Relaxed structures from a DFT study of atomic H adsorbed on Si-terminated Mo5Si3(110)

They can include metastable forms and reference structures, such as a clean host or a free molecule. Learned potentials proposed many of the starting structures, and made any amorphous part.

A slab (HMo30Si24), relaxed in rev-vdW-DF2 with the first 21 atoms held:
55
Lattice="10.0396 0 0 -0.743 10.012 0 0 0 22.5" pbc="T T F"
Si 9.141 0.834 6
Si 7.344 2.503 6
Si 5.547 4.172 6
Si 3.75 5.84 6
Si 1.953 7.509 6
Si 0.156 9.178 6
Mo 6.842 0.161 7.01
Mo 1.4 1.508 7.01
Mo 3.248 3.498 7.01
Mo 7.846 4.845 7.01
Mo -0.346 6.835 7.01
Mo 4.251 8.183 7.01
Si 4.121 0.834 7.129
Si 0.527 4.172 7.129
Si 6.973 7.509 7.129
Mo 8.93 2.409 8.058
Mo 5.758 2.597 8.058
Mo 5.335 5.746 8.058
Mo 2.164 5.935 8.058
Mo 1.741 9.083 8.058
Mo 8.61 9.272 8.058
Mo 5.001 0.017 9.43
Si 0.774 0.835 9.382
Si 7.468 0.833 9.382
Mo 3.241 1.651 9.43
Mo 1.41 3.351 9.413
Si 3.872 4.172 9.382
Si 7.222 4.174 9.391
Mo -0.359 4.994 9.443
Mo 7.858 6.687 9.443
Si 0.278 7.507 9.391
Si 3.627 7.509 9.382
Mo 6.089 8.329 9.413
Mo 8.932 2.438 10.73
Mo 5.751 2.59 10.732
Mo 5.364 5.751 10.73
Mo 2.135 5.93 10.729
Mo 1.748 9.091 10.732
Mo 8.607 9.243 10.73
Mo 6.831 0.157 11.736
Mo 1.41 1.512 11.736
Mo 3.244 3.488 11.736
Mo 4.255 8.193 11.736
Si 4.121 0.835 11.846
Si 0.586 4.117 11.792
Mo 7.884 4.887 11.833
Mo -0.385 6.793 11.833
Si 6.913 7.564 11.792
Si 9.141 0.834 12.737
Si 3.749 5.84 12.737
Si 7.348 2.499 12.762
Si 5.542 4.175 12.763
Si 1.957 7.505 12.763
Si 0.151 9.181 12.762
H 8.767 5.842 13.194

A slab (HMo30Si24), relaxed in rev-vdW-DF2 with the first 21 atoms held:
55
Lattice="10.0396 0 0 -0.743 10.012 0 0 0 22.5" pbc="T T F"
Si 9.141 0.834 6
Si 7.344 2.503 6
Si 5.547 4.172 6
Si 3.75 5.84 6
Si 1.953 7.509 6
Si 0.156 9.178 6
Mo 6.842 0.161 7.01
Mo 1.4 1.508 7.01
Mo 3.248 3.498 7.01
Mo 7.846 4.845 7.01
Mo -0.346 6.835 7.01
Mo 4.251 8.183 7.01
Si 4.121 0.834 7.129
Si 0.527 4.172 7.129
Si 6.973 7.509 7.129
Mo 8.93 2.409 8.058
Mo 5.758 2.597 8.058
Mo 5.335 5.746 8.058
Mo 2.164 5.935 8.058
Mo 1.741 9.083 8.058
Mo 8.61 9.272 8.058
Mo 4.997 0.007 9.424
Si 0.777 0.837 9.376
Si 7.466 0.831 9.376
Mo 3.246 1.662 9.424
Mo 1.406 3.354 9.426
Si 3.878 4.196 9.382
Si 7.205 4.189 9.381
Mo -0.355 4.986 9.439
Mo 7.854 6.695 9.439
Si 0.293 7.492 9.381
Si 3.621 7.485 9.382
Mo 6.093 8.327 9.426
Mo 8.947 2.425 10.722
Mo 5.747 2.568 10.708
Mo 1.752 9.113 10.708
Mo 8.592 9.256 10.723
Mo 5.356 5.773 10.79
Mo 2.143 5.908 10.79
Mo 6.835 0.146 11.732
Mo 1.408 1.522 11.733
Mo 3.241 3.442 11.71
Mo 7.861 4.846 11.734
Mo -0.361 6.835 11.734
Mo 4.258 8.239 11.71
Si 4.121 0.834 11.845
Si 0.534 4.167 11.85
Si 6.965 7.514 11.85
Si 9.141 0.835 12.75
Si 7.35 2.496 12.743
Si 5.539 4.094 12.737
Si 1.96 7.587 12.737
Si 0.15 9.186 12.743
Si 3.75 5.841 12.823
H 3.749 5.839 14.323
